Relaxed structures from a DFT study of one Al atom on free-standing pristine graphene, at 2% biaxial tension

They can include metastable forms and reference structures, such as a clean host or a free molecule. Learned potentials proposed many of the starting structures, and made any amorphous part.

A slab (AlC72), relaxed in r2SCAN+rVV10:
73
Lattice="15.0231 0 0 -7.5115 13.0104 0 0 0 14" pbc="T T F"
C 1.26 0.748 5.951
C 3.76 0.744 5.969
C 6.26 0.742 5.975
C 8.761 0.742 5.976
C 11.261 0.744 5.971
C 13.761 0.748 5.952
C -0.001 1.477 5.952
C 2.513 1.472 5.966
C 5.009 1.467 5.973
C 7.51 1.466 5.977
C 10.011 1.466 5.975
C 12.507 1.472 5.968
C -0.001 2.923 5.968
C 2.506 2.915 5.971
C 5.008 2.912 5.975
C 7.51 2.911 5.978
C 10.013 2.912 5.977
C 12.514 2.915 5.973
C -1.255 3.639 5.973
C 1.252 3.639 5.972
C 3.756 3.636 5.975
C 6.259 3.634 5.978
C 8.761 3.634 5.979
C 11.264 3.636 5.977
C -1.254 5.082 5.977
C 1.251 5.082 5.976
C 3.755 5.081 5.977
C 6.258 5.079 5.978
C 8.762 5.079 5.979
C 11.266 5.081 5.979
C -2.507 5.804 5.979
C -0.001 5.804 5.978
C 2.504 5.804 5.977
C 5.006 5.802 5.977
C 7.51 5.802 5.978
C 10.014 5.802 5.979
C -2.505 7.248 5.979
C -0.001 7.248 5.979
C 2.503 7.248 5.978
C 5.005 7.246 5.976
C 7.51 7.246 5.975
C 10.015 7.246 5.977
C -3.757 7.969 5.977
C -1.253 7.971 5.979
C 1.25 7.971 5.978
C 3.754 7.969 5.976
C 6.257 7.968 5.974
C 8.762 7.968 5.974
C -3.755 9.414 5.974
C -1.252 9.416 5.977
C 1.25 9.416 5.977
C 3.752 9.414 5.973
C 6.256 9.411 5.969
C 8.764 9.411 5.969
C -5.006 10.135 5.969
C -2.504 10.138 5.975
C -0.002 10.139 5.977
C 2.501 10.138 5.975
C 5.003 10.135 5.969
C 7.51 10.127 5.965
C -4.999 11.579 5.965
C -2.502 11.584 5.973
C -0.001 11.584 5.976
C 2.5 11.584 5.973
C 4.996 11.578 5.965
C 7.51 11.573 5.95
C -6.252 12.302 5.951
C -3.752 12.306 5.969
C -1.252 12.308 5.974
C 1.249 12.308 5.975
C 3.749 12.306 5.969
C 6.249 12.302 5.951
Al 0.003 0.023 8.05

A slab (AlC72), relaxed in r2SCAN+rVV10:
73
Lattice="15.0231 0 0 -7.5115 13.0104 0 0 0 14" pbc="T T F"
C 1.242 0.696 5.951
C 3.756 0.702 5.966
C 6.253 0.707 5.975
C 8.754 0.708 5.98
C 11.255 0.707 5.977
C 13.751 0.702 5.968
C -0.02 1.425 5.952
C 2.503 1.425 5.951
C 5.003 1.43 5.97
C 7.503 1.431 5.978
C 10.004 1.431 5.98
C 12.504 1.429 5.973
C -0.019 2.881 5.953
C 2.504 2.882 5.951
C 5.003 2.878 5.971
C 7.504 2.876 5.979
C 10.004 2.876 5.981
C 12.504 2.877 5.974
C -1.272 3.605 5.97
C 1.242 3.61 5.952
C 3.756 3.605 5.967
C 6.252 3.6 5.977
C 8.753 3.599 5.981
C 11.254 3.6 5.979
C -1.265 5.048 5.974
C 3.75 5.049 5.972
C 6.251 5.046 5.979
C 8.754 5.045 5.982
C 11.256 5.045 5.98
C 1.242 5.057 5.968
C -2.516 5.77 5.979
C -0.012 5.773 5.973
C 2.496 5.773 5.972
C 5 5.77 5.977
C 7.502 5.768 5.981
C 10.005 5.768 5.982
C -2.514 7.215 5.98
C -0.01 7.216 5.977
C 2.495 7.216 5.977
C 4.998 7.215 5.979
C 7.502 7.213 5.981
C 10.006 7.213 5.981
C -3.766 7.936 5.98
C -1.263 7.937 5.979
C 1.242 7.938 5.978
C 3.747 7.937 5.979
C 6.25 7.936 5.98
C 8.753 7.935 5.98
C -3.764 9.38 5.978
C -1.261 9.382 5.979
C 1.242 9.382 5.98
C 3.746 9.381 5.979
C 6.248 9.38 5.978
C 8.754 9.38 5.977
C -5.017 10.101 5.975
C -2.513 10.103 5.977
C -0.01 10.105 5.98
C 2.494 10.104 5.98
C 4.997 10.103 5.978
C 7.501 10.101 5.975
C -5.016 11.545 5.97
C -2.511 11.548 5.975
C -0.009 11.55 5.979
C 2.494 11.549 5.98
C 4.996 11.548 5.976
C 7.5 11.544 5.97
C -6.27 12.261 5.966
C -3.762 12.269 5.97
C -1.261 12.272 5.976
C 1.242 12.273 5.98
C 3.744 12.272 5.978
C 6.246 12.268 5.971
Al 1.242 2.163 8.049

A slab (AlC72), relaxed in r2SCAN+rVV10:
73
Lattice="15.0231 0 0 -7.5115 13.0104 0 0 0 14" pbc="T T F"
C 6.267 12.282 5.949
C 1.256 0.724 5.959
C 3.756 0.722 5.956
C 6.256 0.722 5.956
C 8.757 0.724 5.962
C 11.256 0.728 5.955
C 13.779 0.729 5.951
C 2.505 1.446 5.957
C 5.006 1.446 5.955
C 7.507 1.446 5.959
C 0.009 1.452 5.96
C 10.003 1.451 5.965
C 12.517 1.456 5.953
C 0.002 2.896 5.96
C 2.504 2.892 5.956
C 5.006 2.891 5.954
C 7.509 2.892 5.957
C 10.01 2.895 5.962
C 12.518 2.903 5.962
C -1.252 3.619 5.96
C 1.253 3.616 5.957
C 3.755 3.615 5.954
C 6.257 3.614 5.954
C 8.759 3.616 5.958
C 11.264 3.619 5.961
C -1.253 5.062 5.957
C 1.251 5.061 5.955
C 3.754 5.06 5.952
C 6.258 5.059 5.952
C 8.761 5.061 5.955
C 11.265 5.062 5.957
C -2.506 5.784 5.955
C 0 5.784 5.954
C 2.502 5.783 5.953
C 5.006 5.782 5.952
C 7.509 5.782 5.952
C 10.012 5.783 5.954
C -2.505 7.228 5.952
C -0.002 7.228 5.952
C 2.501 7.227 5.953
C 5.006 7.226 5.952
C 7.511 7.226 5.952
C 10.014 7.228 5.952
C 1.25 7.949 5.953
C 3.753 7.948 5.954
C 6.258 7.948 5.953
C 8.762 7.949 5.952
C -3.758 7.95 5.951
C -1.254 7.95 5.952
C -3.756 9.395 5.952
C -1.254 9.395 5.952
C 1.248 9.394 5.955
C 3.752 9.391 5.957
C 6.26 9.391 5.956
C 8.764 9.394 5.954
C -5.008 10.118 5.953
C -2.506 10.119 5.952
C -0.003 10.118 5.954
C 2.498 10.115 5.958
C 5.006 10.107 5.958
C 7.514 10.115 5.956
C -5.006 11.564 5.955
C -2.505 11.564 5.954
C -0.004 11.563 5.957
C 2.492 11.559 5.962
C 5.006 11.554 5.951
C 7.521 11.559 5.958
C -6.256 12.286 5.958
C -3.756 12.288 5.955
C -1.256 12.288 5.955
C 1.245 12.286 5.961
C 3.744 12.282 5.953
Al 5.03 13.003 8.051

A slab (C72), relaxed in r2SCAN+rVV10:
72
Lattice="15.0231 0 0 -7.5115 13.0104 0 0 0 14" pbc="T T F"
C 1.25 0.723 7.021
C 3.754 0.723 7.016
C 6.258 0.723 6.999
C 8.762 0.723 6.984
C 11.267 0.723 6.987
C 13.77 0.723 7.006
C -0.001 1.446 7.012
C 2.502 1.446 7.019
C 5.006 1.446 7.007
C 7.51 1.446 6.988
C 10.014 1.446 6.979
C 12.518 1.446 6.991
C -0.001 2.891 7.006
C 2.502 2.891 7.015
C 5.006 2.891 7.004
C 7.51 2.892 6.986
C 10.015 2.891 6.976
C 12.518 2.891 6.987
C -1.253 3.614 6.995
C 1.25 3.614 7.011
C 3.754 3.614 7.011
C 6.258 3.614 6.995
C 8.762 3.615 6.98
C 11.266 3.614 6.979
C -1.253 5.06 6.996
C 1.251 5.06 7.009
C 3.755 5.06 7.011
C 6.259 5.06 6.999
C 8.762 5.06 6.986
C 11.266 5.06 6.984
C -2.505 5.783 6.992
C -0.001 5.783 7.004
C 2.502 5.783 7.012
C 5.006 5.783 7.007
C 7.51 5.783 6.995
C 10.014 5.783 6.988
C -2.505 7.228 7
C -0.001 7.228 7.006
C 2.503 7.228 7.011
C 5.007 7.229 7.011
C 7.511 7.229 7.005
C 10.014 7.228 6.999
C -3.757 7.951 7.004
C -1.253 7.951 7.005
C 1.251 7.951 7.009
C 3.755 7.951 7.012
C 6.258 7.952 7.011
C 8.762 7.952 7.007
C -3.757 9.397 7.013
C -1.253 9.397 7.008
C 1.251 9.397 7.006
C 3.755 9.397 7.009
C 6.259 9.397 7.015
C 8.762 9.397 7.016
C -5.009 10.12 7.019
C -2.505 10.12 7.012
C -0.001 10.12 7.005
C 2.503 10.12 7.004
C 5.007 10.12 7.011
C 7.51 10.12 7.019
C -5.009 11.565 7.023
C -2.505 11.565 7.013
C -0.001 11.565 7
C 2.503 11.565 6.996
C 5.007 11.565 7.006
C 7.51 11.566 7.021
C -6.261 12.288 7.024
C -3.758 12.288 7.019
C -1.253 12.288 7.004
C 1.251 12.288 6.992
C 3.755 12.288 6.995
C 6.259 12.288 7.012
